Relaxed point defects in NaPr9Si6O24S2 (P3)

Each is one defect in a periodic cell, named by the atoms that it adds and removes. Nearby atoms may have rearranged, and its site needn't be the most stable one. Unless it was free, the lattice is the bulk crystal's, which may come from another functional.

One interstitial S atom (Na2O48Pr18S5Si12, charge -2), loosely relaxed in r2SCAN:
85
Lattice="9.8649 0 0 4.9324 8.5432 0 0 0 13.9208" pbc="T T T"
O 8.707 7.87 0.088
O 8.001 3.563 0.405
O 12.525 5.324 0.364
Pr 6.748 0.825 1.584
O 10.286 4.031 1.617
O 8.306 6.005 1.554
O 6.43 7.846 1.616
Pr 2.621 3.108 1.673
Si 8.905 3.17 1.705
Pr 6.204 5.141 1.678
Si 12.478 6.273 1.702
O 11.001 6.996 1.698
O 13.529 7.475 1.72
Si 8.05 7.693 1.712
O 9.123 1.58 1.762
S 4.136 0.93 2.276
O 8.129 3.712 3.043
O 12.525 5.262 2.981
Pr 9.751 5.677 3.461
O 8.237 7.413 3.474
Pr 5.035 8.536 3.456
S 5.073 3.222 3.596
O 1.758 2.045 3.78
O 7.227 0.674 3.897
O 5.724 6.141 3.858
Pr 3.635 0.704 5.052
O 10.766 7.222 5.14
O 9.492 1.805 5.218
Si 10.901 2.597 5.155
Pr 7.374 2.869 5.24
O 10.702 4.218 5.173
Pr 3.754 5.053 5.215
Si 6.653 6.395 5.194
O 13.458 7.384 5.181
Si 12.07 8.213 5.182
O 8.073 5.562 5.308
O 6.619 8.002 5.457
O 2.032 2.178 6.359
O 5.753 5.709 6.397
O 7.06 0.664 6.46
Pr 9.879 5.74 6.879
Na 9.853 0.049 6.951
S 4.915 2.827 7.02
O 9.117 8.228 7.323
O 7.994 3.701 7.397
O 12.496 5.081 7.354
Pr 6.144 0.737 8.608
Pr 2.481 2.788 8.613
O 10.253 3.978 8.598
Pr 6.125 4.964 8.608
O 8.139 6.265 8.641
O 11.236 6.89 8.649
Si 8.194 7.915 8.643
O 1.853 0.136 8.668
O 9.047 1.544 8.666
Si 8.841 3.125 8.657
Si 12.649 6.043 8.667
O 4.129 6.917 8.684
O 8.093 3.728 9.981
O 12.501 5.059 9.972
O 9.116 8.267 9.958
Pr 0.038 0.014 10.329
S 4.961 2.834 10.392
Pr 9.863 5.678 10.364
O 7.321 0.542 10.663
O 1.808 2.022 10.804
O 5.756 5.936 10.784
O 10.844 7.125 11.991
O 6.687 8.002 11.975
Si 12.104 8.15 11.993
Si 10.894 2.557 12.143
Pr 7.4 2.851 12.114
O 10.632 4.165 12.089
Pr 3.8 5.016 12.141
O 8.112 5.653 12.05
Si 6.653 6.385 12.089
O 13.511 7.36 12.095
Pr 3.69 0.758 12.226
O 9.494 1.73 12.16
O 6.951 0.67 13.194
O 1.995 2.185 13.401
O 5.784 5.887 13.361
Pr 9.864 5.765 13.787
S 5.001 2.999 13.852
Na 5.031 8.45 13.864

One interstitial S atom (Na2O48Pr18S5Si12, charge -1, atomic moments summing to 0.7 μB), loosely relaxed in r2SCAN:
85
Lattice="9.8649 0 0 4.9324 8.5432 0 0 0 13.9208" pbc="T T T"
S 5.017 2.889 0.014
O 8.043 3.683 0.325
O 12.559 5.139 0.396
O 9.057 8.175 0.355
Pr 6.716 0.609 1.471
O 8.155 6.184 1.46
O 1.749 0.021 1.628
Si 8.845 3.149 1.646
O 10.256 3.973 1.621
Pr 6.187 5.033 1.618
O 8.997 1.549 1.656
Pr 2.536 2.852 1.656
Si 12.549 6.1 1.719
O 11.089 6.871 1.673
O 13.678 7.246 1.717
Si 8.137 7.858 1.736
S 4.481 1.224 2.781
O 8.058 3.723 2.965
O 12.445 5.138 3.022
Pr 0.079 0.035 3.437
Pr 9.757 5.653 3.42
O 8.467 7.602 3.362
S 5.021 3.38 3.624
O 5.831 6.219 3.706
O 7.333 0.596 3.811
O 1.744 2.036 3.845
Si 6.615 6.368 5.141
O 10.867 7.097 5.117
Si 12.089 8.187 5.129
O 9.439 1.806 5.2
Si 10.847 2.598 5.184
Pr 7.336 2.859 5.219
O 10.659 4.216 5.184
O 8.085 5.634 5.224
O 13.51 7.403 5.229
Pr 3.553 0.72 5.274
Pr 3.596 5.094 5.256
O 6.59 7.97 5.426
O 5.731 5.624 6.297
O 6.95 0.681 6.363
O 1.922 2.166 6.43
Pr 9.852 5.727 6.884
Na 9.852 0.054 6.95
S 4.861 2.822 7.043
O 7.971 3.715 7.364
O 12.441 5.053 7.393
O 9.12 8.194 7.357
Pr 6.158 0.728 8.588
O 8.965 1.53 8.641
Si 8.794 3.12 8.641
O 10.211 3.962 8.609
Pr 6.093 4.979 8.592
O 1.842 0.115 8.667
Pr 2.453 2.806 8.65
Si 12.63 6.034 8.69
O 8.115 6.251 8.652
O 4.135 6.874 8.663
O 11.227 6.89 8.652
Si 8.182 7.897 8.677
O 8.034 3.722 9.963
O 12.483 5.062 10.005
O 9.105 8.257 9.984
Pr 0.029 0 10.331
S 4.953 2.824 10.425
Pr 9.848 5.675 10.366
O 7.34 0.449 10.6
O 1.757 2.003 10.764
O 5.778 5.98 10.769
O 10.836 7.089 12.025
Si 12.105 8.104 11.955
Si 10.872 2.547 12.11
Pr 7.401 2.836 12.107
O 10.57 4.148 12.086
O 8.137 5.757 12.076
Si 6.645 6.408 12.092
O 13.508 7.315 12.106
O 6.686 8.028 12.078
Pr 3.727 0.761 12.233
O 9.482 1.704 12.157
Pr 3.796 4.972 12.175
O 6.95 0.683 13.097
O 2.031 2.201 13.324
O 5.779 5.851 13.348
Pr 9.847 5.731 13.81
Na 5.066 8.5 13.874

One interstitial Na atom (Na3O48Pr18S4Si12, charge +1), loosely relaxed in r2SCAN:
85
Lattice="9.8649 0 0 4.9324 8.5432 0 0 0 13.9208" pbc="T T T"
S 4.926 2.843 0.031
O 9.097 8.216 0.321
O 8.027 3.711 0.366
O 12.53 5.054 0.407
Pr 6.194 0.734 1.625
O 10.248 3.914 1.643
Pr 6.156 4.989 1.649
O 1.835 0.087 1.69
O 8.934 1.494 1.701
Pr 2.485 2.797 1.675
Si 8.817 3.095 1.663
Si 12.654 6.025 1.719
O 8.179 6.271 1.726
O 11.251 6.886 1.676
Si 8.207 7.921 1.672
O 4.154 6.874 1.759
O 9.168 8.37 2.921
O 8.066 3.705 2.991
O 12.456 5.064 3.047
S 4.976 2.896 3.439
Pr 9.888 5.622 3.406
Pr 4.976 8.526 3.359
O 7.21 0.57 3.778
O 1.801 1.992 3.837
O 5.757 5.918 3.868
O 6.944 7.951 4.892
Pr 3.876 0.822 5.116
O 8.16 5.567 5.129
Si 6.739 6.353 5.097
O 10.684 7.152 5.097
Si 11.979 8.145 5.074
Si 10.917 2.491 5.2
Pr 7.457 2.832 5.165
O 10.607 4.091 5.191
Pr 3.815 5.017 5.184
O 13.386 7.336 5.158
O 9.534 1.613 5.284
O 6.864 0.645 6.323
O 2.052 2.065 6.418
O 5.893 6.072 6.46
Pr 9.882 5.646 6.889
Na 6.231 8.498 6.856
Na 8.875 0.043 7.04
S 5.01 2.985 6.958
O 8.07 3.76 7.331
O 12.488 5.107 7.322
O 9.01 8.429 7.407
O 10.255 3.901 8.65
Pr 6.181 5.067 8.639
Si 12.629 6.077 8.645
O 11.217 6.924 8.602
Pr 6.135 0.792 8.684
O 8.83 1.53 8.683
Pr 2.539 2.872 8.661
Si 8.791 3.138 8.667
O 8.245 6.289 8.654
O 4.094 6.979 8.667
Si 8.257 7.928 8.772
O 1.875 0.057 8.901
O 8.019 3.767 9.968
O 12.502 5.096 9.954
O 9.213 8.257 10.051
Pr 9.866 0.018 10.42
S 4.939 2.877 10.41
Pr 9.92 5.688 10.404
O 7.249 0.521 10.774
O 1.804 2.047 10.793
O 5.797 6.034 10.773
O 9.47 1.781 12.131
Si 10.883 2.58 12.129
O 10.663 4.193 12.127
O 8.196 5.816 12.093
Si 6.673 6.4 12.114
O 10.892 7.05 12.124
Si 12.105 8.133 12.122
Pr 3.659 0.792 12.184
Pr 7.362 2.804 12.155
Pr 3.763 5.014 12.179
O 13.532 7.356 12.176
O 6.654 8.022 12.171
O 6.999 0.658 13.327
O 5.842 5.713 13.329
O 1.972 2.146 13.368
Pr 9.882 5.707 13.849
Na 0.059 0.032 13.897

One interstitial Pr atom (Na2O48Pr19S4Si12, charge +3), loosely relaxed in r2SCAN:
85
Lattice="9.8649 0 0 4.9324 8.5432 0 0 0 13.9208" pbc="T T T"
S 4.952 2.862 0.069
O 8.09 3.761 0.354
O 12.539 5.044 0.412
O 9.154 8.235 0.382
Pr 6.226 0.73 1.597
O 9.018 1.525 1.639
Si 8.876 3.12 1.64
O 10.306 3.939 1.65
O 11.283 6.888 1.637
O 1.919 0.161 1.724
Pr 2.534 2.813 1.676
Pr 6.194 4.985 1.658
Si 12.694 6.047 1.696
O 8.193 6.286 1.735
O 4.214 6.873 1.692
Si 8.262 7.93 1.729
O 8.113 3.711 2.97
O 9.215 8.312 3.015
O 12.536 5.121 3.053
Pr 0.071 0.002 3.237
Pr 9.946 5.644 3.389
S 5.039 2.897 3.467
O 7.436 0.353 3.585
O 1.98 2.056 3.902
O 5.77 5.978 3.885
O 6.883 8.013 5.024
Si 12.046 8.16 4.978
Pr 7.465 2.888 5.105
O 8.217 5.652 5.109
Si 6.778 6.377 5.097
O 10.914 7.002 5.088
Pr 3.924 0.858 5.174
O 9.573 1.653 5.159
Si 10.966 2.534 5.173
O 10.696 4.125 5.201
Pr 3.78 5.073 5.186
O 13.492 7.507 5.457
O 6.622 0.793 6.012
O 1.907 1.985 6.509
O 5.946 6.088 6.485
Pr 9.927 5.643 6.891
Pr 5.466 8.51 6.857
S 4.923 3.047 7.013
O 8.159 3.738 7.21
O 12.442 5.105 7.355
O 9.046 8.391 7.425
Na 12.74 8.312 7.469
O 9.045 1.429 8.415
Si 8.802 3.043 8.545
O 4.165 6.932 8.607
O 11.315 7.019 8.626
Pr 2.483 2.907 8.711
O 10.194 3.909 8.736
Pr 6.207 5.006 8.677
Si 12.662 6.054 8.679
O 8.289 6.227 8.689
Si 8.242 7.862 8.741
O 6.746 8.453 8.797
Pr 5.888 0.988 8.892
O 7.781 3.398 9.765
O 12.512 5.112 9.991
O 9.119 8.308 10.049
Pr 9.995 5.742 10.417
Pr 0.027 0.004 10.508
S 4.817 2.914 10.544
O 7.273 0.526 10.733
O 1.73 1.969 10.761
O 5.798 6.049 10.757
O 8.205 5.728 12.017
Si 10.881 2.579 12.116
O 10.683 4.195 12.093
Si 6.699 6.36 12.097
O 10.877 7.105 12.122
Si 12.107 8.169 12.112
O 9.462 1.788 12.158
Pr 7.369 2.845 12.181
Pr 3.77 5.032 12.248
O 13.527 7.384 12.204
O 6.688 7.982 12.202
Pr 3.661 0.795 12.27
O 6.978 0.718 13.286
O 2 2.168 13.341
O 5.886 5.655 13.31
Pr 9.894 5.699 13.85
Na 0.088 0.051 13.884

One interstitial Pr atom (Na2O48Pr19S4Si12, charge +2, atomic moments summing to 0.5 μB), loosely relaxed in r2SCAN:
85
Lattice="9.8649 0 0 4.9324 8.5432 0 0 0 13.9208" pbc="T T T"
S 4.954 2.858 0.062
O 8.08 3.753 0.354
O 12.546 5.043 0.417
O 9.145 8.236 0.378
Pr 6.225 0.723 1.599
O 9.013 1.524 1.644
Si 8.869 3.12 1.638
O 10.299 3.938 1.647
Pr 6.185 4.983 1.649
O 11.278 6.883 1.638
O 1.906 0.139 1.721
Pr 2.541 2.814 1.67
Si 12.692 6.047 1.7
O 8.193 6.277 1.731
O 4.206 6.88 1.702
Si 8.256 7.922 1.722
O 8.107 3.708 2.97
O 9.203 8.303 3.013
O 12.532 5.116 3.052
Pr 0.069 0.009 3.25
Pr 9.95 5.64 3.391
S 5.028 2.885 3.465
O 7.44 0.332 3.598
O 1.931 2.032 3.873
O 5.761 5.967 3.888
O 6.865 8.005 5.01
Si 12.052 8.156 5.004
Pr 7.449 2.891 5.115
O 8.208 5.641 5.1
Si 6.77 6.37 5.1
O 10.932 6.984 5.081
Pr 3.913 0.845 5.179
O 9.563 1.658 5.185
Si 10.964 2.529 5.172
O 10.707 4.122 5.195
Pr 3.766 5.093 5.199
O 13.495 7.526 5.506
O 6.599 0.789 6.018
O 1.939 1.966 6.478
O 5.948 6.097 6.493
S 4.94 3.08 6.945
Pr 9.924 5.664 6.901
Pr 5.474 8.508 6.875
O 8.157 3.704 7.219
O 12.472 5.117 7.343
O 9.002 8.215 7.346
Na 12.734 8.454 7.581
O 9.179 1.468 8.442
Si 8.85 3.063 8.559
O 4.151 6.973 8.599
O 11.293 7.012 8.591
Pr 2.558 2.91 8.722
O 10.224 3.953 8.71
Pr 6.213 4.995 8.695
Si 12.655 6.081 8.659
O 8.261 6.175 8.694
Si 8.223 7.818 8.736
Pr 5.705 1.003 8.821
O 6.729 8.403 8.804
O 7.853 3.443 9.792
O 12.522 5.156 9.988
O 9.099 8.167 10.076
Pr 9.992 5.741 10.403
Pr 0.027 0.022 10.495
S 4.86 2.975 10.564
O 7.249 0.555 10.73
O 1.773 1.97 10.783
O 5.798 6.072 10.761
O 8.201 5.723 12.034
Si 10.902 2.582 12.123
O 10.715 4.199 12.103
Si 6.7 6.37 12.102
O 10.886 7.103 12.13
Si 12.101 8.185 12.092
Pr 3.668 0.793 12.237
O 9.479 1.798 12.154
Pr 7.363 2.828 12.153
Pr 3.767 5.057 12.232
O 13.528 7.405 12.19
O 6.695 7.99 12.213
O 6.982 0.71 13.297
O 5.877 5.684 13.321
O 1.999 2.154 13.36
Pr 9.896 5.7 13.839
Na 0.094 0.054 13.88

One interstitial Si atom (Na2O48Pr18S4Si13, charge +4), loosely relaxed in r2SCAN:
85
Lattice="9.8649 0 0 4.9324 8.5432 0 0 0 13.9208" pbc="T T T"
S 4.932 2.866 0.061
O 9.113 8.218 0.275
O 8.015 3.72 0.441
O 12.473 5.051 0.407
Pr 6.221 0.762 1.574
Pr 6.166 5.076 1.608
Si 8.198 7.906 1.584
O 1.835 0.097 1.661
Pr 2.525 2.805 1.654
O 10.253 3.828 1.707
Si 12.63 6.033 1.711
O 8.212 6.267 1.666
O 4.14 6.872 1.729
O 11.236 6.908 1.684
O 8.751 1.488 1.829
Si 8.774 3.105 1.755
O 9.14 8.339 2.855
O 12.422 5.074 3.036
O 8.097 3.803 3.087
Pr 4.991 8.501 3.288
S 5.007 3.089 3.406
Pr 9.9 5.633 3.397
O 5.94 6.262 3.791
O 6.764 0.68 3.988
O 2.069 1.84 4.026
Pr 4.304 0.835 4.824
O 13.41 7.384 5.009
O 9.494 1.698 5.05
Si 10.93 2.423 5.155
Pr 7.394 2.853 5.185
O 10.858 4.032 5.235
Pr 3.706 5.019 5.173
O 8.229 5.824 5.194
Si 6.695 6.312 5.208
O 10.718 7.108 5.203
Si 11.992 8.134 5.176
O 6.618 7.981 5.606
O 5.819 5.584 6.336
O 7.005 0.567 6.478
O 1.736 1.822 6.648
Na 9.16 0.049 6.949
Si 2.096 0.277 6.907
Pr 9.946 5.521 6.887
S 4.847 2.805 6.979
O 8.629 8.458 7.205
O 8.085 3.707 7.32
O 12.469 5.153 7.348
O 6.622 8.379 8.446
O 8.259 6.234 8.613
Si 12.572 6.176 8.637
O 11.103 6.949 8.597
O 13.867 7.098 8.64
Pr 6.302 0.826 8.731
O 8.837 1.496 8.689
Si 8.807 3.097 8.674
O 10.258 3.873 8.679
Pr 6.169 4.927 8.658
Si 8.208 7.818 8.739
Pr 2.615 3.062 8.847
O 7.99 3.728 9.943
O 9.046 8.45 9.904
O 12.485 5.186 9.959
Pr 9.916 5.631 10.424
Pr 14.729 8.534 10.447
S 4.975 2.925 10.471
O 1.767 1.967 10.743
O 5.842 6.1 10.672
O 7.287 0.515 10.786
Si 10.893 2.536 12.115
O 10.687 4.154 12.089
O 8.198 5.76 12.069
Si 6.693 6.398 12.053
O 10.835 7.087 12.083
O 6.697 8.018 12.125
Si 12.085 8.127 12.131
Pr 3.688 0.814 12.201
O 9.476 1.753 12.176
Pr 7.39 2.839 12.215
Pr 3.764 5.017 12.229
O 13.508 7.343 12.207
O 6.978 0.671 13.312
O 2.024 2.152 13.335
O 5.843 5.704 13.256
Pr 9.901 5.674 13.842
Na 0.05 0.001 13.855

One interstitial Si atom (Na2O48Pr18S4Si13, charge +3, atomic moments summing to 0.6 μB), relaxed in r2SCAN:
85
Lattice="9.8649 0 0 4.9324 8.5432 0 0 0 13.9208" pbc="T T T"
S 4.921 2.862 0.071
O 9.102 8.218 0.259
O 8.02 3.739 0.415
O 12.478 5.044 0.4
Pr 6.231 0.755 1.58
Pr 6.161 5.083 1.633
Si 8.199 7.92 1.583
O 1.85 0.139 1.676
Pr 2.509 2.793 1.684
Si 8.766 3.12 1.737
O 10.244 3.847 1.712
Si 12.63 6.03 1.699
O 8.195 6.28 1.653
O 4.132 6.881 1.722
O 11.235 6.901 1.667
O 8.764 1.505 1.777
O 9.164 8.331 2.841
O 12.429 5.072 3.025
O 8.058 3.817 3.053
Pr 4.969 8.529 3.307
S 5.001 3.063 3.409
Pr 9.892 5.652 3.403
O 5.98 6.333 3.773
O 6.921 0.644 3.926
O 2.039 1.88 4.08
Pr 4.336 0.785 4.859
O 9.419 1.771 4.932
O 13.476 7.358 5.061
Si 10.856 2.471 5.178
Pr 7.352 2.884 5.18
O 10.778 4.092 5.22
Pr 3.663 4.983 5.182
O 8.239 5.901 5.183
Si 6.679 6.334 5.227
O 10.797 7.104 5.17
Si 12.066 8.138 5.162
O 6.507 7.913 5.79
O 5.85 5.378 6.227
O 7.037 0.596 6.447
O 1.441 1.894 6.709
Si 2.322 0.454 6.781
Na 9.306 0.107 6.944
Pr 9.902 5.614 6.901
S 4.739 2.728 7.011
O 8.878 8.17 7.224
O 8.04 3.702 7.329
O 12.453 5.122 7.347
O 1.932 0.122 8.423
Si 12.613 6.14 8.632
O 11.17 6.948 8.61
O 4.09 7.013 8.606
Pr 6.28 0.801 8.702
O 8.833 1.505 8.709
Si 8.768 3.109 8.682
O 10.197 3.929 8.706
Pr 6.115 4.911 8.65
O 8.154 6.214 8.711
Si 8.271 7.813 8.731
Pr 2.507 3.011 8.831
O 7.922 3.7 9.95
O 12.504 5.165 9.961
O 9.129 8.335 9.96
Pr 9.904 5.671 10.429
Pr 14.751 8.536 10.418
S 4.93 2.891 10.464
O 5.808 6.068 10.698
O 7.291 0.485 10.765
O 1.741 1.956 10.774
Si 10.861 2.532 12.135
O 10.646 4.145 12.089
O 8.189 5.773 12.074
Si 6.678 6.393 12.059
O 10.892 7.038 12.108
O 6.679 8.015 12.113
Si 12.106 8.119 12.123
Pr 3.668 0.816 12.19
O 9.45 1.738 12.175
Pr 7.366 2.832 12.203
Pr 3.766 5.019 12.216
O 13.541 7.358 12.2
O 6.97 0.668 13.297
O 5.841 5.708 13.275
O 1.99 2.149 13.356
Pr 9.889 5.669 13.844
Na 0.044 0.016 13.863

O in place of one Na atom (NaO49Pr18S4Si12, charge -1), loosely relaxed in r2SCAN:
84
Lattice="9.8649 0 0 4.9324 8.5432 0 0 0 13.9208" pbc="T T T"
S 4.961 2.845 0.084
O 8.028 3.832 0.386
O 12.451 5.035 0.352
O 9.159 8.267 0.389
O 13.702 7.942 1.267
Pr 6.401 0.66 1.626
Pr 2.449 2.712 1.645
Si 8.766 3.263 1.734
O 10.234 3.981 1.676
Pr 6.162 4.985 1.67
Si 12.518 5.86 1.732
O 8.141 6.315 1.669
O 11.211 6.814 1.728
Si 8.26 7.953 1.726
O 1.962 0.237 1.812
O 8.74 1.691 1.856
O 4.117 6.609 1.914
O 8.023 3.923 3.048
O 12.429 4.908 3.034
O 9.193 8.218 3.054
Pr 9.855 0.089 3.311
S 4.951 2.81 3.438
Pr 9.819 5.723 3.461
O 1.743 2.035 3.829
O 7.241 0.541 3.864
O 5.826 5.93 3.859
O 13.539 7.318 5.139
Pr 3.645 0.762 5.181
O 9.453 1.731 5.184
Si 10.843 2.568 5.171
Pr 7.363 2.765 5.185
O 10.534 4.166 5.177
Pr 3.808 4.983 5.191
O 8.194 5.931 5.207
Si 6.643 6.433 5.179
O 10.887 7.055 5.177
O 6.607 8.053 5.154
Si 12.126 8.112 5.175
O 7.057 0.604 6.419
O 1.977 2.177 6.388
O 5.819 5.795 6.425
Pr 9.877 5.706 6.9
Na 4.934 8.54 6.95
S 4.95 2.845 6.974
O 8.028 3.727 7.313
O 12.516 5.086 7.318
O 9.09 8.274 7.315
Pr 6.206 0.735 8.624
Pr 2.48 2.811 8.63
Si 8.789 3.124 8.638
O 10.228 3.937 8.63
Pr 6.134 5.005 8.642
O 8.157 6.282 8.645
O 11.241 6.884 8.645
Si 8.185 7.933 8.646
O 1.821 0.11 8.673
O 8.904 1.526 8.672
Si 12.659 6.038 8.65
O 4.133 6.92 8.683
O 8.002 3.751 9.937
O 12.506 5.034 9.941
O 9.126 8.302 9.939
Pr 0.008 0.011 10.418
S 4.945 2.844 10.424
Pr 9.867 5.698 10.377
O 7.256 0.551 10.722
O 1.785 2.019 10.75
O 5.772 5.976 10.79
O 13.399 7.259 12.024
O 9.461 1.834 12.076
Si 10.891 2.588 12.089
O 10.668 4.213 12.09
O 8.158 5.731 12.091
Si 6.652 6.381 12.117
O 10.732 7.171 12.074
O 6.742 7.992 12.061
Si 12.052 8.146 12.055
Pr 3.708 0.767 12.169
Pr 7.378 2.824 12.156
Pr 3.775 4.972 12.156
O 6.94 0.692 13.239
O 2.046 2.204 13.287
O 5.817 5.735 13.347
Pr 9.836 5.722 13.83

O in place of one Na atom (NaO49Pr18S4Si12, charge -3), loosely relaxed in r2SCAN:
84
Lattice="9.8649 0 0 4.9324 8.5432 0 0 0 13.9208" pbc="T T T"
O 12.464 5.106 0.326
O 9.144 8.174 0.275
O 7.948 3.483 0.513
O 9.994 1.87 1.522
Pr 2.243 2.808 1.578
O 8.132 6.246 1.571
Si 8.242 7.868 1.609
O 1.987 0.169 1.674
Pr 6.079 0.782 1.715
O 10.149 4.212 1.652
Pr 6.174 4.929 1.65
Si 12.674 6.018 1.682
O 4.252 6.714 1.745
O 11.337 6.969 1.67
Si 8.831 2.997 1.847
O 7.942 1.666 2.615
O 9.157 8.161 2.945
O 12.411 5.051 2.984
Pr 0.083 0.119 3.079
O 8.192 3.99 3.112
S 4.82 2.958 3.331
Pr 9.89 5.707 3.424
O 1.903 2.046 3.87
O 5.853 5.822 3.881
O 6.299 0.581 4.383
O 13.443 7.477 4.696
Pr 7.386 2.679 4.918
O 6.654 8.069 4.947
Pr 3.721 0.81 5.059
O 9.485 1.653 5.081
Pr 3.74 5.126 5.076
Si 6.662 6.463 5.142
Si 10.873 2.489 5.159
O 10.564 4.082 5.167
O 8.21 5.959 5.227
O 11.106 6.695 5.33
Si 12.028 8.031 5.282
O 1.923 2.074 6.435
O 5.777 5.999 6.435
O 7.364 0.238 6.679
S 5.035 2.813 6.871
Pr 9.846 5.57 6.89
Na 14.73 8.542 6.886
O 8.052 3.664 7.277
O 9.107 8.285 7.276
O 12.62 5.013 7.355
O 1.83 0.051 8.649
Pr 6.251 0.675 8.625
Pr 2.515 2.769 8.578
Si 8.781 3.084 8.631
O 10.238 3.874 8.638
Pr 6.139 4.99 8.559
O 8.169 6.252 8.601
O 11.221 6.802 8.642
Si 8.206 7.903 8.594
O 8.898 1.491 8.713
Si 12.656 5.991 8.67
O 4.108 6.9 8.736
O 7.991 3.736 9.916
O 9.133 8.257 9.907
O 12.486 5 9.968
S 4.947 2.832 10.373
Pr 9.871 5.656 10.364
Pr 4.962 8.515 10.397
O 1.746 1.972 10.664
O 5.819 5.953 10.719
O 7.243 0.547 10.789
O 9.471 1.794 12.042
Si 10.891 2.558 12.021
O 10.793 7.124 12.043
O 6.765 7.926 12.04
Pr 3.706 0.748 12.118
O 10.659 4.178 12.056
O 8.19 5.661 12.086
Si 6.686 6.312 12.064
O 13.453 7.254 12.061
Si 12.088 8.123 12.113
Pr 7.38 2.771 12.224
Pr 3.769 4.939 12.156
O 2.115 2.211 13.157
O 6.982 0.616 13.347
O 5.858 5.6 13.26
Pr 9.912 5.715 13.837
S 4.886 2.807 13.919

O in place of one Na atom (NaO49Pr18S4Si12, charge -2, atomic moments summing to 0.9 μB), relaxed in r2SCAN:
84
Lattice="9.8649 0 0 4.9324 8.5432 0 0 0 13.9208" pbc="T T T"
S 5.001 2.796 0.029
O 8.066 3.825 0.312
O 9.095 8.236 0.355
O 12.722 5.098 0.509
O 13.249 7.663 1.454
Pr 6.301 0.598 1.61
Pr 2.498 2.836 1.643
Si 8.793 3.21 1.645
O 10.252 3.938 1.604
O 8.73 1.638 1.719
Pr 6.161 4.859 1.694
O 8.051 6.314 1.683
O 11.07 6.738 1.653
Si 8.196 7.95 1.705
O 1.935 0.297 1.769
Si 12.679 6.118 1.806
O 4.476 6.266 2.477
O 8.073 3.845 2.981
O 9.166 8.199 3.013
O 12.263 5.116 3.106
Pr 9.786 0.119 3.188
S 4.847 2.721 3.361
Pr 9.86 5.706 3.433
O 1.785 2.081 3.843
O 7.169 0.614 3.859
O 6.048 5.238 4.279
O 6.589 7.898 4.765
Pr 3.572 0.713 5.1
O 9.395 1.779 5.07
Pr 7.275 2.848 5.1
Pr 3.775 5.049 5.079
O 13.544 7.388 5.104
Si 10.813 2.554 5.165
O 10.59 4.165 5.221
O 10.898 7.102 5.168
Si 12.123 8.175 5.165
O 8.305 6.019 5.292
Si 6.714 6.353 5.261
O 7.059 0.649 6.421
O 1.852 2.027 6.415
O 5.911 6.161 6.648
S 4.903 2.931 6.902
Pr 9.944 5.735 6.904
Na 4.961 8.465 6.935
O 7.988 3.724 7.301
O 12.523 5.133 7.304
O 9.066 8.348 7.317
Pr 6.207 0.772 8.602
Pr 2.469 2.805 8.595
Si 8.776 3.136 8.615
O 10.224 3.934 8.602
O 1.825 0.101 8.713
O 8.888 1.538 8.669
Pr 6.146 5.057 8.652
Si 12.659 6.057 8.659
O 8.207 6.296 8.652
O 11.247 6.92 8.651
O 4.113 6.957 8.73
Si 8.198 7.946 8.653
O 8.017 3.768 9.932
O 12.487 5.037 9.932
O 9.143 8.318 9.944
Pr 9.87 0.03 10.415
S 4.934 2.86 10.385
Pr 9.883 5.706 10.375
O 7.261 0.55 10.717
O 1.783 2.043 10.731
O 5.766 6.004 10.793
O 13.409 7.264 12.025
Si 12.056 8.14 12.049
O 9.48 1.879 12.071
Si 10.914 2.622 12.08
Pr 7.363 2.811 12.135
O 10.723 4.252 12.106
O 8.162 5.781 12.06
Si 6.647 6.399 12.121
O 10.743 7.162 12.07
O 6.717 8.015 12.077
Pr 3.704 0.768 12.157
Pr 3.776 4.979 12.208
O 6.938 0.679 13.232
O 2.096 2.264 13.264
O 5.839 5.709 13.346
Pr 9.809 5.728 13.84

O in place of one Pr atom (Na2O49Pr17S4Si12, charge +1), loosely relaxed in r2SCAN:
84
Lattice="9.8649 0 0 4.9324 8.5432 0 0 0 13.9208" pbc="T T T"
O 8.002 3.8 0.315
O 12.483 4.996 0.31
O 9.129 8.344 0.251
S 4.91 2.95 1.158
O 11.3 6.849 1.536
Si 12.689 5.97 1.606
O 8.259 6.344 1.569
Si 8.298 8.005 1.627
O 1.898 0.145 1.666
Pr 6.319 0.609 1.727
O 8.901 1.593 1.68
Pr 2.192 2.705 1.748
Si 8.678 3.199 1.684
O 10.115 4.027 1.715
Pr 6.206 5.34 1.693
O 4.163 6.877 1.652
O 7.803 3.739 2.95
O 9.314 8.266 2.859
O 12.496 5.063 2.954
S 4.818 2.893 3.273
Pr 9.87 0.111 3.399
Pr 9.953 5.848 3.399
O 7.312 0.441 3.847
O 1.586 1.913 3.843
O 6.093 6.5 3.755
O 10.73 4.188 5.044
O 9.317 1.835 5.129
O 8.286 5.721 5.12
Si 10.785 2.553 5.188
Pr 7.229 2.765 5.205
Pr 3.537 5.075 5.216
Si 6.797 6.323 5.193
O 11.225 6.814 5.202
Si 12.232 8.092 5.222
O 13.724 7.405 5.259
O 6.88 7.886 5.895
O 8.182 8.51 5.917
O 5.841 5.456 6.158
O 7.052 0.594 6.426
O 1.566 2.215 6.608
Pr 9.919 5.556 6.845
Na 9.854 0.257 7.006
S 4.853 2.781 7.055
O 8.913 8.052 7.117
O 8.025 3.707 7.289
O 12.439 5.038 7.366
Pr 6.254 0.768 8.621
Pr 2.426 2.758 8.597
Si 8.747 3.119 8.636
Pr 6.065 4.964 8.581
Si 12.595 6.071 8.631
O 8.096 6.23 8.623
O 4.091 6.914 8.617
O 11.178 6.921 8.561
Si 8.049 7.858 8.606
O 1.729 0.065 8.672
O 8.821 1.52 8.704
O 10.176 3.934 8.7
O 9.099 8.34 9.753
O 7.911 3.735 9.911
O 12.417 5.144 9.973
Pr 9.854 5.711 10.329
Pr 14.744 8.524 10.378
O 7.296 0.55 10.742
O 1.711 1.913 10.73
S 4.912 2.855 10.679
O 5.71 6.051 10.701
O 10.62 4.161 12.042
O 8.137 5.799 12.023
O 10.729 7.198 12.027
Pr 3.623 0.631 12.06
Si 10.921 2.549 12.088
Pr 7.461 2.874 12.123
Pr 3.633 5.045 12.103
Si 6.586 6.318 12.057
Si 12.004 8.222 12.108
O 9.512 1.745 12.231
O 6.57 7.94 12.2
O 13.394 7.385 12.253
O 2.17 2.232 13.242
O 5.777 5.508 13.222
O 6.816 0.809 13.259
Pr 9.867 5.708 13.794
Na 9.852 0.026 13.884
